Relaxed structures: Cmcm Hf3AlN(001) on Cm B4C(010)

4 cells of Hf3AlN(001) on 2 of B4C(010), with [3-10] along [101]; the film is strained by +2.7% and +0.8% in the plane and −1.1% along its normal. The learned potential PET-MAD placed the film on the substrate, for up to three pairs of terminations. DFT then relaxed up to 6 Å on each side of the interface, with the rest of the substrate held and the rest of the film rigid, and the same atoms of each slab alone.

The interface (Al12B144C36Hf36N12), relaxed in r2SCAN+rVV10:
240
Lattice="0.8306 7.6664 0 -10.0826 0 0 0 0 43.2" pbc="T T F"
B -8.148 0.155 6.997
B -3.107 0.155 6.997
B -8.437 1.666 7.245
B -3.396 1.666 7.245
B -9.61 0.518 7.625
B -4.569 0.518 7.625
B -7.136 6.344 7.739
B -2.095 6.344 7.739
B -7.037 1.214 8.09
B -1.996 1.214 8.09
C -7.85 2.494 8.39
C -2.809 2.494 8.39
C -5.767 0.466 8.482
C -0.726 0.466 8.482
B -7.181 3.897 8.546
B -2.14 3.897 8.546
C -8.033 5.29 8.543
C -2.992 5.29 8.543
B -5.606 6.657 8.535
B -0.565 6.657 8.535
B -4.647 5.214 8.655
B 0.395 5.214 8.655
B -5.651 4.025 9.419
B -0.61 4.025 9.419
B -7.118 6.535 9.491
B -2.076 6.535 9.491
B -5.028 1.012 9.84
B 0.013 1.012 9.84
B -8.519 1.953 9.83
B -3.478 1.953 9.83
B -7.12 4.85 9.998
B -2.079 4.85 9.998
B -5.651 5.741 10.007
B -0.61 5.741 10.007
B -8.549 0.205 10.377
B -3.508 0.205 10.377
B -5.026 2.73 10.361
B 0.015 2.73 10.361
B -5.047 0.014 11.286
B -0.006 0.014 11.286
B -7.539 1.423 11.266
B -2.498 1.423 11.266
C -5.902 1.492 11.266
C -0.86 1.492 11.266
B -8.513 2.927 11.283
B -3.472 2.927 11.283
C -7.85 4.367 11.325
C -2.809 4.367 11.325
B -8.925 5.31 11.327
B -3.884 5.31 11.327
C -4.933 6.282 11.315
C 0.108 6.282 11.315
B -8.553 0.189 12.193
B -3.511 0.189 12.193
B -5.011 2.734 12.185
B 0.03 2.734 12.185
B -7.108 4.849 12.644
B -2.067 4.849 12.644
B -5.003 1.016 12.721
B 0.039 1.016 12.721
B -8.547 1.923 12.707
B -3.506 1.923 12.707
B -5.611 5.756 12.658
B -0.57 5.756 12.658
B -5.617 4.022 13.172
B -0.575 4.022 13.172
B -7.117 6.567 13.18
B -2.075 6.567 13.18
C -5.735 0.557 14.081
C -0.693 0.557 14.081
B -6.824 1.486 14.081
B -1.782 1.486 14.081
C -7.887 2.435 14.081
C -2.846 2.435 14.081
B -7.147 3.832 14.081
B -2.106 3.832 14.081
C -8.003 5.339 14.081
B -4.614 5.252 14.081
C -2.962 5.339 14.081
B 0.427 5.252 14.081
B -5.578 6.772 14.081
B -0.537 6.772 14.081
B -5.617 4.022 14.989
B -0.575 4.022 14.989
B -7.117 6.567 14.981
B -2.075 6.567 14.981
B -5.003 1.016 15.44
B 0.039 1.016 15.44
B -8.547 1.923 15.454
B -3.506 1.923 15.454
B -7.108 4.849 15.517
B -2.067 4.849 15.517
B -5.611 5.756 15.503
B -0.57 5.756 15.503
B -8.553 0.189 15.968
B -3.511 0.189 15.968
B -5.011 2.734 15.976
B 0.03 2.734 15.976
B -7.55 1.418 16.876
B -2.509 1.418 16.876
C -5.897 1.506 16.876
C -0.856 1.506 16.876
B -8.514 2.938 16.876
B -3.473 2.938 16.876
C -7.84 4.39 16.876
C -2.799 4.39 16.876
B -8.929 5.319 16.876
B -3.888 5.319 16.876
C -4.951 6.268 16.876
C 0.09 6.268 16.876
B -4.211 7.665 16.876
B 0.83 7.665 16.876
B -8.553 0.189 17.785
B -3.511 0.189 17.785
B -5.011 2.734 17.776
B 0.03 2.734 17.776
B -7.108 4.849 18.236
B -2.067 4.849 18.236
B -5.611 5.756 18.25
B -0.57 5.756 18.25
B -5.003 1.016 18.313
B 0.039 1.016 18.313
B -8.547 1.923 18.299
B -3.506 1.923 18.299
B -5.617 4.022 18.763
B -0.575 4.022 18.763
B -7.117 6.567 18.772
B -2.075 6.567 18.772
C -0.688 0.527 19.635
C -7.838 2.422 19.646
C -2.818 2.433 19.645
C -5.701 0.529 19.673
B -6.779 1.474 19.693
B -1.756 1.483 19.702
B -7.134 3.83 19.675
B -2.116 3.838 19.684
B 0.424 5.238 19.686
C -8.008 5.318 19.684
B -4.614 5.266 19.677
C -2.978 5.35 19.676
B -5.58 6.769 19.677
B -0.547 6.766 19.68
B -5.589 4.047 20.562
B -0.569 4.01 20.567
B -7.141 6.523 20.569
B -2.095 6.58 20.631
B 0.079 1.017 20.929
B -4.956 1.012 21.006
B -8.486 1.883 21.016
B -3.459 1.917 21.019
B -7.104 4.827 21.128
B -2.192 4.874 21.136
B -0.591 5.721 21.092
B -5.591 5.775 21.11
B -4.972 2.728 21.425
B 0.087 2.692 21.453
B -8.564 0.128 21.588
B -3.476 0.214 21.699
B -0.089 0.104 22.326
C -0.849 1.541 22.288
C -5.888 1.588 22.282
B -7.482 1.343 22.39
B -2.438 1.458 22.372
B -8.468 2.852 22.484
B -3.481 2.887 22.46
C -7.781 4.363 22.502
C 0.148 6.405 22.504
C -5.08 6.551 22.52
B -5.017 0.174 22.553
C -2.954 4.429 22.554
B -0.553 5.189 22.816
B -4.333 5.298 22.989
B -6.515 7.124 23.02
B -5.09 2.779 23.123
B 0.04 2.509 23.202
B -8.948 5.276 23.247
B -1.677 4.216 23.601
B -7.315 5.653 23.645
B -0.004 4.07 23.897
B -6.039 4.245 23.862
Hf -9.112 0.309 24.386
Hf -3.472 0.805 24.561
Hf -6.535 1.869 24.611
Hf -3.714 3.897 24.726
Hf -0.952 6.062 24.966
Hf -5.301 6.351 25.01
N -1.242 0.457 25.214
N -3.024 6.313 25.179
N -6.023 3.98 25.335
N -8.529 2.242 25.422
Hf -0.786 2.591 25.466
Hf -8.226 4.396 25.508
Al -5.515 0.841 27.143
Al -7.55 6.606 27.207
Hf -0.974 0.033 27.337
Al -3.01 2.726 27.261
Hf -2.991 5.757 27.298
Hf -8.324 1.768 27.411
Hf -5.65 3.858 27.358
Al -0.281 4.802 27.382
Hf -0.765 2.568 29.097
Hf -8.123 4.479 29.093
Hf -5.388 6.428 29.1
Hf -3.484 0.646 29.181
N -1.295 0.401 29.533
N -8.649 2.318 29.533
N -5.921 4.234 29.533
N -3.193 6.151 29.533
Hf -9.182 0.147 29.918
Hf -6.454 2.063 29.918
Hf -3.726 3.98 29.918
Hf -0.997 5.896 29.918
Hf -1.573 0.822 31.716
Al -4.244 1.786 31.7
Hf -8.928 2.738 31.716
Al -1.516 3.703 31.7
Hf -6.199 4.655 31.716
Al -8.87 5.619 31.7
Hf -3.471 6.571 31.716
Al -6.142 7.536 31.7
Hf -9.177 0.139 33.507
Hf -6.448 2.056 33.507
Hf -3.72 3.972 33.507
Hf -0.992 5.889 33.507
N -1.286 0.386 33.861
N -8.64 2.303 33.861
N -5.912 4.22 33.861
N -3.184 6.136 33.861
Hf -3.493 0.662 34.277
Hf -0.765 2.579 34.277
Hf -8.119 4.495 34.277
Hf -5.391 6.412 34.277
Hf -8.371 1.891 35.967
Hf -5.642 3.808 35.967
Hf -2.914 5.725 35.967
Hf -0.186 7.641 35.967
Al -5.656 0.874 36.172
Al -2.928 2.791 36.172
Al -0.2 4.707 36.172
Al -7.554 6.624 36.172
